Relaxed point defects in InTe (P63/mmc)

Each is one defect in a periodic cell, named by the atoms that it adds and removes. Nearby atoms may have rearranged, and its site needn't be the most stable one. Unless it was free, the lattice is the bulk crystal's, which may come from another functional.

One interstitial Te atom (In28Te29, charge +2), relaxed in r2SCAN+rVV10:
57
Lattice="8.6136 7.4596 0 -2.1534 11.1894 0 0 0 17.8874" pbc="T T T"
Te 0.395 12.219 1.242
Te 6.356 8.518 1.338
Te 0.081 5.064 1.466
Te 4.419 4.871 1.699
Te 2.34 8.6 1.689
Te 4.411 12.414 1.685
Te 6.573 16.141 1.725
In 0.14 2.322 1.929
In 2.236 6.086 3.021
In 6.55 6.25 3.037
In 0.18 9.937 2.962
In 4.503 9.911 3.008
In 6.567 13.609 3.041
In 2.148 13.568 3.061
Te 0.645 1.642 4.565
In 2.138 6.196 5.797
In 6.469 6.348 5.824
In 4.434 9.999 5.797
In -0.056 10.222 5.794
In 6.497 13.707 5.823
In 2.014 13.644 5.871
Te 2.18 8.77 7.003
In -0.023 2.505 7.083
Te 6.498 16.25 7.117
Te 4.314 4.986 7.155
Te 4.34 12.484 7.157
Te 0.017 5.251 7.459
Te 6.202 8.597 7.566
Te 0.272 12.33 7.749
Te 2.163 6.22 10.668
Te 6.447 6.195 10.691
Te -0.021 9.911 10.703
Te 4.273 9.963 10.669
Te 2.142 13.668 10.715
Te 6.427 13.668 10.66
Te -0.026 2.493 10.763
In -0.004 5.031 12.056
In 4.301 4.97 12.052
In 2.159 8.691 12.054
In 6.401 8.683 12.057
In 0.01 12.394 12.07
In 4.312 12.423 12.064
In 6.443 16.13 12.05
In -0.013 5.029 14.837
In 4.293 4.97 14.835
In 2.149 8.697 14.834
In 6.401 8.695 14.834
In 0.006 12.404 14.84
In 6.439 16.13 14.825
In 4.306 12.434 14.85
Te -0.027 2.498 16.135
Te 2.153 6.222 16.221
Te 6.447 6.195 16.19
Te -0.033 9.906 16.187
Te 4.26 9.96 16.228
Te 2.143 13.685 16.193
Te 6.431 13.683 16.245

One interstitial Te atom (In28Te29, charge -2), relaxed in r2SCAN+rVV10:
57
Lattice="8.6136 7.4596 0 -2.1534 11.1894 0 0 0 17.8874" pbc="T T T"
Te 2.165 11.224 0.015
Te 0.04 5.013 1.814
Te 4.317 5.018 1.803
Te 2.153 8.654 1.847
Te 6.479 8.775 1.804
Te 6.491 16.192 1.804
Te -0.059 12.534 1.865
Te 4.39 12.514 1.856
In 6.478 6.267 3.142
In -0.001 9.993 3.176
In 4.308 9.975 3.165
In 2.169 13.738 3.181
In -0.025 2.575 3.296
In 2.147 6.22 3.295
In 6.538 13.705 3.27
In 6.475 6.277 5.926
In 0.017 10.011 5.948
In 4.304 9.996 5.941
In 2.168 13.722 5.949
In 6.605 13.769 6.029
In -0.086 2.629 6.055
In 2.145 6.144 6.055
Te 2.162 8.738 7.323
Te 0.005 12.505 7.322
Te 4.356 12.491 7.301
Te 4.39 4.987 7.371
Te 6.414 8.731 7.374
Te 6.484 16.28 7.359
Te 0.014 5.031 7.563
Te 6.452 6.215 10.346
Te 0.048 2.528 10.528
Te 2.068 6.266 10.542
Te 4.304 9.941 10.592
Te -0.047 9.957 10.606
Te 6.436 13.628 10.552
Te 2.147 13.705 10.585
In 6.552 8.622 11.842
In 4.318 5.109 11.854
In 6.326 16.139 11.889
In -0.019 4.976 11.984
In 2.135 8.722 11.96
In 4.292 12.435 11.967
In 0.004 12.453 11.969
In 4.301 5.035 14.613
In 6.479 8.671 14.599
In 2.126 8.709 14.729
In -0.005 12.477 14.747
In 4.305 12.457 14.741
In 6.391 16.209 14.651
In -0.027 4.982 14.768
Te 4.366 9.907 16.035
Te -0.034 2.477 16.105
Te 2.133 6.241 16.103
Te 6.411 6.239 16.089
Te -0.077 9.944 16.071
Te 6.431 13.714 16.111
Te 2.149 13.795 16.069

One interstitial Te atom (In28Te29, charge -4), loosely relaxed in r2SCAN+rVV10:
57
Lattice="8.6136 7.4596 0 -2.1534 11.1894 0 0 0 17.8874" pbc="T T T"
Te 5.752 8.271 1.165
In 0.015 1.74 1.304
Te 0.724 11.948 1.287
Te 0.07 4.763 1.626
Te 4.26 4.69 1.837
Te 6.439 15.949 1.866
Te 2.008 8.408 1.97
Te 4.46 12.309 1.979
In 6.419 6.232 3.08
In 4.309 9.68 3.098
In 2.096 5.88 3.247
In -0.139 10.004 3.184
In 2.101 13.44 3.207
In 6.722 13.413 3.235
Te -0.131 0.863 3.958
In 0.226 2.973 5.937
In 6.328 6.331 5.877
In 4.5 9.822 5.88
In 0.102 9.997 5.947
In 2.052 13.57 5.991
In 6.659 13.649 6.014
In 2.043 6.081 6.054
Te 4.374 12.384 7.159
Te 6.411 16.24 7.161
Te 2.3 8.69 7.271
Te 4.293 4.883 7.351
Te 6.582 8.746 7.409
Te 0.054 12.359 7.519
Te -0.003 5.428 7.898
Te 6.263 13.856 10.444
Te 2.259 6.413 10.554
Te -0.049 2.668 10.719
Te 6.434 6.369 10.651
Te -0.029 10.068 10.701
Te 4.295 10.118 10.663
Te 2.033 13.797 10.674
In -0.064 5.349 11.892
In 4.29 5.112 12.038
In 2.173 8.832 12.041
In 4.257 12.634 12.019
In 6.413 16.229 11.98
In 6.428 8.856 12.064
In -0.08 12.571 12.107
In 0.032 4.991 14.679
In 6.469 16.068 14.744
In 4.281 5.001 14.812
In 2.16 8.701 14.828
In 4.301 12.482 14.793
In 6.428 8.722 14.856
In 0.008 12.431 14.893
Te 6.499 6.173 16.147
Te -0.022 2.54 16.23
Te 2.15 6.236 16.235
Te -0.055 9.886 16.187
Te 4.266 10.02 16.223
Te 6.466 13.648 16.212
Te 2.164 13.731 16.23

One interstitial Te atom (In28Te29, charge +1, atomic moments summing to 0.6 μB), loosely relaxed in r2SCAN+rVV10:
57
Lattice="8.6136 7.4596 0 -2.1534 11.1894 0 0 0 17.8874" pbc="T T T"
Te 0.331 12.245 1.244
Te 0.05 5.127 1.438
Te 6.306 8.535 1.368
Te 2.293 8.623 1.725
Te 4.39 12.408 1.707
Te 6.542 16.151 1.736
Te 4.378 4.895 1.757
In 0.063 2.388 1.936
In 0.127 9.982 2.993
In 2.176 6.108 3.066
In 6.54 6.264 3.063
In 4.455 9.915 3.057
In 2.109 13.561 3.065
In 6.546 13.618 3.059
Te 0.724 1.853 4.536
In 2.138 6.176 5.844
In 6.508 6.317 5.846
In 4.428 9.962 5.849
In 0.008 10.16 5.805
In 6.523 13.674 5.843
In 2.052 13.606 5.871
In 0.007 2.485 7.089
Te 2.202 8.727 7.099
Te 6.531 16.219 7.14
Te 4.341 4.953 7.151
Te 4.369 12.459 7.192
Te 0.022 5.232 7.508
Te 6.247 8.571 7.567
Te 0.295 12.289 7.728
Te 2.167 6.223 10.646
Te 4.267 9.965 10.642
Te 6.424 13.674 10.627
Te -0.024 2.492 10.749
Te 6.452 6.191 10.657
Te -0.023 9.906 10.682
Te 2.152 13.685 10.675
In -0.008 5.04 12.031
In 4.305 4.976 12.04
In 2.159 8.695 12.043
In 6.393 8.677 12.034
In 0.029 12.399 12.042
In 4.31 12.431 12.039
In 6.439 16.129 12.04
In -0.005 5.025 14.811
In 4.307 4.968 14.809
In 2.161 8.69 14.818
In 6.399 8.675 14.811
In 0.03 12.398 14.813
In 4.311 12.428 14.812
In 6.441 16.122 14.807
Te -0.021 2.486 16.101
Te 2.164 6.214 16.203
Te 6.453 6.187 16.19
Te -0.025 9.899 16.169
Te 4.272 9.96 16.212
Te 2.16 13.683 16.179
Te 6.433 13.668 16.223

One interstitial Te atom (In28Te29, charge +3, atomic moments summing to 0.6 μB), relaxed in r2SCAN+rVV10:
57
Lattice="8.6136 7.4596 0 -2.1534 11.1894 0 0 0 17.8874" pbc="T T T"
Te -0.001 0.001 0
Te 0.146 4.979 1.65
Te 2.215 8.743 1.633
Te 4.443 5.061 1.666
Te 4.401 12.525 1.652
Te 6.607 8.756 1.842
Te 0.213 12.533 1.848
Te 6.574 16.278 1.875
In 2.265 6.268 3.076
In 4.23 10.08 3.077
In 6.603 13.535 3.102
In 0.181 2.597 3.215
In 0.208 10.025 3.21
In 2.379 13.854 3.186
In 6.464 6.25 3.25
In 2.24 6.269 5.866
In 4.411 9.969 5.883
In 6.57 13.76 5.907
In 0.099 2.558 5.984
In 6.512 6.266 6.02
In 0.119 10.001 5.975
In 2.227 13.759 5.971
Te 4.423 12.467 7.221
Te 4.347 5.036 7.347
Te 0.1 5.064 7.293
Te 2.286 8.732 7.284
Te 6.544 8.781 7.312
Te 0.1 12.484 7.331
Te 6.563 16.207 7.299
Te 2.109 13.617 10.539
Te -0.105 2.445 10.585
Te 6.357 6.167 10.553
Te -0.087 9.872 10.572
Te 4.172 9.921 10.6
Te 6.357 13.589 10.594
Te 2.036 6.185 10.664
In 4.231 4.893 11.916
In 6.339 8.65 11.909
In -0.056 12.386 11.867
In 6.359 16.095 11.901
In -0.112 4.892 11.977
In 2.047 8.684 12
In 4.216 12.383 12.019
In -0.009 12.401 14.637
In 4.079 4.799 14.701
In 6.251 8.626 14.674
In 6.279 16.056 14.671
In -0.145 5.116 14.782
In 2.229 8.573 14.805
In 4.193 12.383 14.81
Te -0.118 2.375 16.014
Te 6.246 6.119 16.037
Te -0.146 9.894 16.045
Te 2.056 6.129 16.232
Te 2.015 13.59 16.218
Te 6.313 13.672 16.234
Te 4.243 9.908 16.252

One interstitial Te atom (In28Te29, charge -1, atomic moments summing to 0.6 μB), relaxed in r2SCAN+rVV10:
57
Lattice="8.6136 7.4596 0 -2.1534 11.1894 0 0 0 17.8874" pbc="T T T"
Te 2.155 11.222 0.013
Te 0.095 5.011 1.791
Te 4.355 4.975 1.782
Te 6.48 8.724 1.759
Te 6.51 16.165 1.78
Te 2.194 8.584 1.885
Te 0.02 12.466 1.865
Te 4.471 12.477 1.897
In 6.502 6.234 3.14
In -0.038 2.55 3.203
In 0.024 9.92 3.184
In 4.339 9.931 3.19
In 2.239 13.712 3.184
In 2.215 6.148 3.308
In 6.611 13.707 3.27
In 6.489 6.259 5.924
In -0.034 2.573 5.982
In 0.025 9.981 5.954
In 4.33 9.969 5.96
In 2.196 13.72 5.954
In 6.589 13.753 6.03
In 2.171 6.151 6.066
Te 2.179 8.727 7.335
Te 0.026 12.487 7.299
Te 4.369 12.469 7.307
Te 4.407 4.983 7.38
Te 6.467 8.72 7.353
Te 6.49 16.252 7.367
Te 0.025 4.977 7.493
Te 6.431 6.284 10.422
Te 2.051 6.278 10.534
Te 6.427 13.653 10.54
Te -0.011 2.539 10.557
Te -0.067 9.979 10.605
Te 4.274 9.962 10.607
Te 2.13 13.719 10.578
In 4.285 5.106 11.844
In 6.486 8.691 11.929
In -0.025 12.48 11.95
In 6.327 16.152 11.881
In -0.032 4.999 11.985
In 2.106 8.731 11.957
In 4.284 12.466 11.958
In 4.25 5.104 14.6
In 6.312 16.192 14.641
In 2.068 8.734 14.726
In 6.499 8.704 14.706
In -0.03 12.511 14.718
In 4.284 12.52 14.729
In -0.044 5.021 14.77
Te -0.163 9.966 16.017
Te 4.289 9.976 16.047
Te 2.114 13.859 16.024
Te -0.019 2.529 16.146
Te 6.368 6.243 16.117
Te 2.107 6.279 16.12
Te 6.409 13.737 16.133

One interstitial Te atom (In28Te29, charge -3, atomic moments summing to 0.5 μB), relaxed in r2SCAN+rVV10:
57
Lattice="8.6136 7.4596 0 -2.1534 11.1894 0 0 0 17.8874" pbc="T T T"
Te 5.916 8.309 1.165
Te 0.582 12.013 1.261
In 0.016 1.955 1.505
Te 0.053 4.867 1.595
Te 4.252 4.744 1.811
Te 2.084 8.456 1.928
Te 4.412 12.302 1.94
Te 6.451 15.927 1.87
In 6.443 6.211 3.108
In 4.379 9.683 3.102
In -0.118 9.984 3.17
In 2.075 13.468 3.167
In 2.108 5.937 3.253
In 6.648 13.407 3.256
Te -0.115 0.833 4.043
In 6.328 6.336 5.915
In 4.523 9.834 5.896
In 0.112 9.99 5.945
In 0.256 2.971 5.955
In 2.05 13.58 5.962
In 6.636 13.633 6.035
In 2.041 6.1 6.059
Te 4.351 12.393 7.177
Te 6.424 16.228 7.165
Te 4.28 4.885 7.347
Te 2.316 8.694 7.272
Te 6.597 8.762 7.431
Te 0.072 12.36 7.512
Te 0 5.406 7.887
Te 6.381 13.769 10.549
Te 6.435 6.326 10.617
Te 2.16 6.359 10.623
Te -0.02 10.036 10.644
Te 4.278 10.077 10.628
Te 2.075 13.786 10.62
Te -0.033 2.589 10.698
In -0.035 5.143 11.979
In 4.291 5.089 12.015
In 2.159 8.83 12.039
In 6.402 8.813 12.035
In 4.251 12.592 12.012
In 6.427 16.228 11.961
In -0.013 12.519 12.051
In 6.432 16.122 14.727
In 4.28 4.981 14.789
In -0.002 5.083 14.775
In 2.16 8.725 14.824
In 6.372 8.713 14.828
In 0.038 12.423 14.837
In 4.257 12.464 14.788
Te -0.026 2.536 16.116
Te 2.159 6.245 16.232
Te 6.465 6.187 16.154
Te -0.069 9.899 16.166
Te 4.252 10.02 16.245
Te 2.14 13.731 16.237
Te 6.414 13.69 16.202

In in place of one Te atom (In29Te27, charge +1), relaxed in r2SCAN+rVV10:
56
Lattice="8.6136 7.4596 0 -2.1534 11.1894 0 0 0 17.8874" pbc="T T T"
Te 4.436 4.943 1.716
Te 0.136 4.97 1.686
Te 2.296 8.618 1.738
Te 6.551 8.612 1.696
Te 0.173 12.349 1.685
Te 4.467 12.352 1.728
Te 6.565 16.072 1.73
In 0.122 2.437 2.938
In 2.272 6.138 3.14
In 6.585 6.154 3.127
In 0.113 9.863 3.072
In 4.431 9.874 3.125
In 2.304 13.634 3.059
In 6.593 13.597 3.14
In 0.143 2.43 5.698
In 0.143 9.771 5.849
In 2.377 13.686 5.838
In 2.321 6.131 5.937
In 6.634 6.112 5.922
In 4.4 9.895 5.923
In 6.571 13.571 5.941
Te 0.177 12.357 7.084
Te 6.674 8.678 7.245
Te 0.15 4.805 7.293
Te 4.484 4.917 7.341
Te 2.287 8.606 7.335
Te 4.416 12.36 7.332
Te 6.627 16.069 7.33
In 0.348 2.116 9.443
Te 6.299 13.707 10.634
Te 1.981 13.887 10.624
Te 1.764 6.051 10.715
Te 6.443 6.614 10.732
Te 4.151 9.914 10.657
Te -0.12 10.084 10.655
In -0.454 4.499 12.034
In 4.198 5.248 11.991
In 1.974 8.613 12.018
In 4.11 12.465 11.956
In 6.32 16.238 12.005
In 6.564 9.264 12.091
In 0.086 12.473 12.203
In -0.183 5.04 14.789
In 4.176 5.14 14.783
In 2.006 8.754 14.801
In 4.146 12.496 14.752
In 6.293 16.223 14.788
In 6.328 8.835 14.859
In -0.242 12.587 15.007
Te 2.026 13.817 16.142
Te 1.977 6.282 16.191
Te 6.328 6.318 16.199
Te -0.161 10.008 16.169
Te 4.105 10.048 16.198
Te 6.255 13.752 16.185
Te -0.196 2.622 16.368

In in place of one Te atom (In29Te27, charge +3), relaxed in r2SCAN+rVV10:
56
Lattice="8.6136 7.4596 0 -2.1534 11.1894 0 0 0 17.8874" pbc="T T T"
Te 0.011 5.035 1.686
Te 6.432 8.661 1.692
Te 0.073 12.388 1.691
Te 4.322 4.966 1.778
Te 2.167 8.695 1.782
Te 4.323 12.445 1.775
Te 6.487 16.142 1.788
In 0.018 2.489 2.897
In 2.152 6.202 3.139
In 6.477 6.213 3.137
In 4.328 9.947 3.12
In 0.007 9.952 3.149
In 2.143 13.67 3.147
In 6.48 13.654 3.164
In 0.021 2.5 5.657
In 6.521 6.143 5.929
In 2.202 6.206 5.937
In -0.007 9.872 5.94
In 4.254 9.98 5.919
In 2.167 13.731 5.946
In 6.409 13.622 5.96
Te 6.555 8.744 7.215
Te 0.015 4.856 7.294
Te 2.169 8.682 7.348
Te -0.076 12.458 7.264
Te 4.348 4.996 7.361
Te 4.266 12.415 7.37
Te 6.49 16.104 7.364
In -0.037 2.362 9.385
Te 2.06 6.139 10.546
Te 4.323 9.903 10.531
Te -0.05 9.983 10.527
Te 2.081 13.728 10.547
Te 6.46 6.246 10.561
Te 6.452 13.618 10.55
In 2.121 8.679 11.924
In 4.261 12.408 11.938
In 4.268 5.009 11.991
In 6.447 16.16 11.968
In 6.338 8.639 12.065
In 0.176 12.33 12.091
In -0.053 5.294 12.194
In 2.134 8.702 14.723
In 4.274 12.443 14.727
In 4.287 4.993 14.778
In 6.446 16.147 14.758
In 6.49 8.744 14.877
In -0.046 12.456 14.894
In -0.026 4.982 14.981
Te 6.452 6.223 16.141
Te -0.018 9.921 16.141
Te 4.261 9.964 16.117
Te 2.163 6.269 16.192
Te 2.146 13.696 16.157
Te 6.364 13.694 16.191
Te -0.016 2.495 16.285

In in place of one Te atom (In29Te27, charge -1), relaxed in r2SCAN+rVV10:
56
Lattice="8.6136 7.4596 0 -2.1534 11.1894 0 0 0 17.8874" pbc="T T T"
Te 4.322 4.945 1.646
Te 0.029 4.954 1.662
Te 2.174 8.641 1.671
Te 6.465 8.656 1.669
Te 0.06 12.382 1.667
Te 4.364 12.412 1.668
Te 6.493 16.107 1.662
In 0.026 2.447 2.993
In 6.478 6.159 3.042
In 4.304 9.921 3.046
In 2.197 13.659 3.045
In 2.173 6.165 3.082
In 0.018 9.898 3.057
In 6.495 13.639 3.095
In 0.02 2.435 5.768
In 6.48 6.127 5.828
In 0.013 9.862 5.846
In 4.265 9.914 5.831
In 2.209 13.659 5.834
In 2.179 6.152 5.877
In 6.477 13.621 5.891
Te 6.465 8.655 7.158
Te 0.039 12.389 7.186
Te 0.028 4.868 7.267
Te 4.348 4.933 7.273
Te 2.159 8.637 7.274
Te 4.325 12.379 7.266
Te 6.482 16.114 7.278
In -0.059 2.01 9.714
Te 2.258 13.868 10.637
Te 4.103 9.958 10.675
Te 1.908 6.066 10.761
Te 6.544 6.603 10.798
Te -0.046 10.189 10.773
Te 6.538 13.62 10.781
In 1.98 1.785 11.947
In 4.319 5.181 11.996
In 6.529 9.323 12.048
In 4.262 12.484 12.039
In 6.459 16.219 12.023
In -0.092 4.272 12.107
In 1.986 8.656 12.055
In 0.01 12.488 14.748
In 4.306 5.022 14.794
In 2.104 8.688 14.836
In 6.457 8.805 14.828
In 4.253 12.448 14.831
In 6.446 16.182 14.808
In -0.016 4.889 14.854
Te 2.125 6.207 16.217
Te 6.441 6.273 16.18
Te -0.033 9.983 16.199
Te 4.226 9.971 16.236
Te 2.138 13.748 16.227
Te 6.43 13.687 16.193
Te 0.004 2.444 16.341

In in place of one Te atom (In29Te27, charge -3), loosely relaxed in r2SCAN+rVV10:
56
Lattice="8.6136 7.4596 0 -2.1534 11.1894 0 0 0 17.8874" pbc="T T T"
Te 4.328 4.965 1.625
Te 6.498 16.158 1.64
Te 0.02 4.954 1.669
Te 2.205 8.693 1.686
Te 6.485 8.709 1.686
Te 0.02 12.431 1.672
Te 4.331 12.406 1.66
In 6.477 6.195 3.044
In 0.018 2.48 3.087
In 2.171 6.194 3.073
In 0.023 9.936 3.065
In 4.331 9.947 3.111
In 2.176 13.682 3.052
In 6.469 13.674 3.06
In 6.463 6.229 5.84
In 0.013 2.482 5.891
In 2.122 6.191 5.876
In 4.348 9.906 5.91
In 0.034 9.977 5.863
In 2.157 13.644 5.85
In 6.514 13.665 5.862
Te 4.331 4.961 7.23
Te 4.337 12.435 7.246
Te 6.487 16.168 7.225
Te 2.164 8.685 7.273
Te 6.518 8.681 7.345
Te 0.016 12.44 7.322
Te 0.014 4.938 7.356
In -0.052 2.473 9.817
Te 2.135 6.249 10.738
Te 6.38 6.229 10.73
Te -0.018 9.925 10.736
Te 4.233 9.943 10.725
Te 2.112 13.624 10.722
Te 6.454 13.709 10.747
In 0.005 4.517 11.836
In 6.789 8.947 11.844
In -0.421 12.652 11.845
In 4.271 4.931 12.047
In 4.3 12.432 12.042
In 6.411 16.196 12.049
In 2.121 8.705 12.111
In -0.014 4.954 14.668
In 6.44 8.726 14.687
In -0.048 12.443 14.681
In 4.281 4.971 14.84
In 4.274 12.443 14.835
In 6.423 16.174 14.841
In 2.121 8.711 14.888
Te -0.039 2.493 16.21
Te 2.105 6.2 16.231
Te 6.415 6.242 16.227
Te -0.055 9.971 16.241
Te 4.279 9.964 16.242
Te 2.096 13.671 16.223
Te 6.445 13.668 16.207

In in place of one Te atom (In29Te27, charge +2, atomic moments summing to 0.6 μB), relaxed in r2SCAN+rVV10:
56
Lattice="8.6136 7.4596 0 -2.1534 11.1894 0 0 0 17.8874" pbc="T T T"
Te 4.434 4.936 1.729
Te 0.132 4.978 1.68
Te 2.29 8.632 1.746
Te 6.539 8.614 1.686
Te 0.17 12.346 1.683
Te 4.453 12.363 1.739
Te 6.575 16.079 1.735
In 0.116 2.439 2.915
In 2.27 6.148 3.135
In 6.586 6.159 3.121
In 0.11 9.875 3.091
In 4.432 9.882 3.126
In 2.281 13.63 3.08
In 6.589 13.603 3.138
In 0.125 2.442 5.675
In 2.32 6.141 5.933
In 6.64 6.11 5.918
In 0.129 9.777 5.877
In 4.386 9.906 5.927
In 6.549 13.575 5.939
In 2.352 13.699 5.868
Te 0.127 12.378 7.127
Te 6.675 8.682 7.242
Te 0.141 4.812 7.285
Te 4.481 4.938 7.347
Te 2.284 8.614 7.344
Te 4.398 12.366 7.341
Te 6.616 16.062 7.342
In 0.296 2.171 9.397
Te 4.185 9.932 10.649
Te -0.13 10.075 10.61
Te 6.309 13.69 10.634
Te 1.977 13.875 10.581
Te 1.784 6.07 10.715
Te 6.416 6.567 10.73
In 4.097 12.479 11.948
In 4.188 5.198 11.995
In 1.978 8.648 11.991
In 6.329 16.242 11.995
In -0.4 4.631 12.085
In 6.537 9.186 12.108
In 0.082 12.463 12.153
In 4.133 12.506 14.743
In 4.185 5.082 14.783
In 2.004 8.76 14.78
In 6.327 16.228 14.779
In -0.159 5.002 14.888
In 6.36 8.817 14.913
In -0.191 12.555 14.967
Te 2.006 6.29 16.176
Te 6.335 6.291 16.182
Te -0.142 10 16.182
Te 4.121 10.039 16.167
Te 6.262 13.747 16.165
Te 2.03 13.79 16.182
Te -0.148 2.577 16.369

In in place of one Te atom (In29Te27, charge -2, atomic moments summing to 0.6 μB), loosely relaxed in r2SCAN+rVV10:
56
Lattice="8.6136 7.4596 0 -2.1534 11.1894 0 0 0 17.8874" pbc="T T T"
Te 4.335 4.927 1.633
Te 6.51 16.112 1.641
Te 0.036 4.933 1.658
Te 2.199 8.645 1.671
Te 6.491 8.658 1.672
Te 0.049 12.382 1.664
Te 4.357 12.382 1.664
In 0.035 2.445 3.036
In 6.49 6.151 3.031
In 2.195 13.641 3.049
In 2.183 6.156 3.073
In 0.031 9.895 3.056
In 4.33 9.903 3.071
In 6.494 13.635 3.07
In 0.031 2.429 5.828
In 6.491 6.14 5.822
In 2.194 13.626 5.843
In 2.164 6.146 5.872
In 0.036 9.886 5.851
In 4.318 9.885 5.861
In 6.51 13.617 5.869
Te 4.355 4.923 7.248
Te 6.499 8.632 7.235
Te 0.043 12.379 7.249
Te 0.034 4.879 7.309
Te 2.178 8.633 7.272
Te 4.346 12.38 7.251
Te 6.498 16.113 7.253
In -0.068 2.37 9.753
Te 4.161 9.966 10.712
Te 2.174 13.768 10.678
Te 1.999 6.16 10.763
Te 6.45 6.441 10.767
Te -0.039 10.076 10.766
Te 6.476 13.684 10.767
In 1.834 1.659 11.89
In -0.09 4.415 11.995
In 4.299 5.075 12.021
In 6.665 9.172 11.959
In 4.262 12.474 12.049
In 6.423 16.229 12.036
In 2.042 8.69 12.084
In -0.031 12.493 14.715
In -0.031 4.942 14.781
In 4.281 5.019 14.815
In 6.443 8.798 14.774
In 4.249 12.473 14.842
In 6.428 16.201 14.823
In 2.101 8.728 14.864
Te 2.105 6.229 16.225
Te 6.418 6.28 16.199
Te -0.055 10.002 16.222
Te 4.239 9.991 16.246
Te 2.104 13.736 16.231
Te 6.422 13.705 16.208
Te -0.024 2.491 16.292

Te in place of one In atom (In27Te29, charge +1), relaxed in r2SCAN+rVV10:
56
Lattice="8.6136 7.4596 0 -2.1534 11.1894 0 0 0 17.8874" pbc="T T T"
Te 4.351 4.911 1.608
Te 2.133 8.602 1.63
Te 4.424 12.434 1.632
Te 6.457 16.209 1.648
Te 0.091 5.311 1.68
Te 6.171 8.623 1.732
Te 0.383 12.247 1.738
Te 0.024 2.475 2.605
In 6.436 6.108 3.105
In 0.031 9.778 3.127
In 4.119 10.03 3.111
In 2.363 13.716 3.131
In 6.437 13.761 3.12
In 2.354 6.215 3.158
In 0.02 2.497 5.621
In 6.468 6.141 5.884
In 2.263 6.247 5.93
In 0.028 9.845 5.896
In 4.213 9.993 5.882
In 2.267 13.731 5.904
In 6.427 13.718 5.899
Te 6.509 8.747 7.038
Te -0.004 12.455 7.045
Te 0.039 4.915 7.088
Te 4.345 12.423 7.336
Te 6.48 16.167 7.331
Te 4.358 4.972 7.37
Te 2.177 8.694 7.365
Te -0.042 2.493 10.623
Te 2.103 13.673 10.645
Te 6.429 13.679 10.649
Te 2.1 6.216 10.653
Te 6.428 6.238 10.652
Te 4.273 9.943 10.651
Te -0.037 9.964 10.654
In -0.035 4.958 12.044
In 4.279 4.979 12.019
In 2.121 8.706 12.036
In 6.443 8.72 12.047
In 4.275 12.436 12.026
In -0.049 12.45 12.043
In 6.432 16.165 12.036
In -0.03 4.962 14.832
In 4.29 4.974 14.8
In 2.118 8.707 14.821
In 6.435 8.717 14.835
In -0.04 12.443 14.83
In 4.277 12.435 14.812
In 6.433 16.163 14.821
Te 2.129 6.213 16.193
Te 6.422 6.223 16.208
Te -0.039 9.954 16.212
Te 4.261 9.952 16.212
Te 2.117 13.683 16.199
Te 6.422 13.677 16.209
Te -0.038 2.489 16.257

Te in place of one In atom (In27Te29, charge -1), loosely relaxed in r2SCAN+rVV10:
56
Lattice="8.6136 7.4596 0 -2.1534 11.1894 0 0 0 17.8874" pbc="T T T"
Te 0.471 12.204 1.193
Te 0.076 4.988 1.515
Te 4.365 4.926 1.656
Te 6.471 16.184 1.727
Te 2.344 8.59 1.754
Te 4.465 12.436 1.755
Te 6.648 8.799 1.992
In 0.097 10.037 2.904
In 2.118 13.575 2.944
In 2.121 6.055 3.015
In 6.697 13.625 3.013
In 6.441 6.156 3.115
In 4.313 10.007 3.178
Te 0.17 1.66 3.728
In -0.017 9.974 5.704
In 2.078 13.655 5.749
In 2.141 6.133 5.807
In 6.461 13.699 5.791
In 6.408 6.208 5.896
In 4.241 9.947 5.948
In -0.252 2.4 6.354
Te 2.061 8.646 7.208
Te 4.276 12.497 7.214
Te 6.492 16.194 7.192
Te 4.27 4.886 7.254
Te -0.046 5.019 7.325
Te 0.021 12.379 7.283
Te 6.188 8.558 7.518
Te -0.031 2.502 10.635
Te 2.109 6.228 10.617
Te 6.436 6.213 10.619
Te -0.048 9.953 10.632
Te 4.25 9.966 10.621
Te 2.114 13.676 10.634
Te 6.418 13.67 10.613
In -0.032 4.989 12.038
In 4.278 4.989 11.998
In 2.12 8.709 12.02
In 6.423 8.713 12.002
In -0.028 12.434 12.039
In 4.28 12.439 12.031
In 6.427 16.145 12.021
In -0.014 4.987 14.833
In 4.3 5.018 14.772
In 2.155 8.696 14.802
In 6.454 8.737 14.789
In -0.014 12.441 14.825
In 4.314 12.447 14.812
In 6.441 16.146 14.799
Te -0.023 2.498 16.216
Te 2.149 6.223 16.206
Te 6.447 6.247 16.18
Te -0.025 9.927 16.174
Te 4.29 9.958 16.205
Te 2.15 13.723 16.159
Te 6.438 13.686 16.233

Te in place of one In atom (In27Te29, charge -3), loosely relaxed in r2SCAN+rVV10:
56
Lattice="8.6136 7.4596 0 -2.1534 11.1894 0 0 0 17.8874" pbc="T T T"
Te 6.092 8.566 1.137
Te 0.378 12.315 1.099
Te 0.008 4.943 1.456
Te 4.362 12.501 1.806
Te 6.463 16.28 1.814
Te 4.415 5.022 1.855
Te 1.986 8.762 1.874
In 2.036 6.139 2.896
In 4.385 9.859 2.879
In 1.953 13.647 2.93
In 6.669 13.651 2.95
In 6.616 6.668 3.092
In -0.195 10.445 3.103
Te 0.049 1.714 3.849
In 2.083 6.063 5.697
In 4.45 9.809 5.698
In 1.997 13.533 5.729
In 6.542 13.601 5.733
In 6.434 6.249 5.842
In 0.08 9.977 5.841
In 0.002 2.23 6.453
Te 4.314 12.366 7.021
Te 4.278 4.848 7.116
Te 2.24 8.579 7.102
Te 6.494 16.112 7.143
Te -0.007 4.937 7.333
Te 6.271 8.555 7.55
Te 0.198 12.275 7.575
Te 2.145 6.219 10.636
Te 6.453 13.651 10.607
Te -0.015 2.492 10.737
Te 6.462 6.198 10.67
Te -0.014 9.92 10.676
Te 4.274 9.958 10.666
Te 2.152 13.694 10.663
In 6.456 16.104 12.049
In -0.001 5.016 12.083
In 4.299 4.989 12.056
In 2.15 8.687 12.066
In 6.422 8.689 12.077
In 0.025 12.415 12.075
In 4.312 12.451 12.056
In 4.302 5.007 14.828
In 2.152 8.698 14.849
In 4.307 12.471 14.834
In 6.458 16.112 14.818
In 0.015 5.008 14.884
In 6.438 8.717 14.868
In 0.02 12.427 14.865
Te -0.005 2.493 16.221
Te 6.478 6.193 16.198
Te -0.027 9.914 16.21
Te 4.269 9.992 16.23
Te 2.161 13.724 16.221
Te 2.174 6.239 16.271
Te 6.445 13.671 16.274
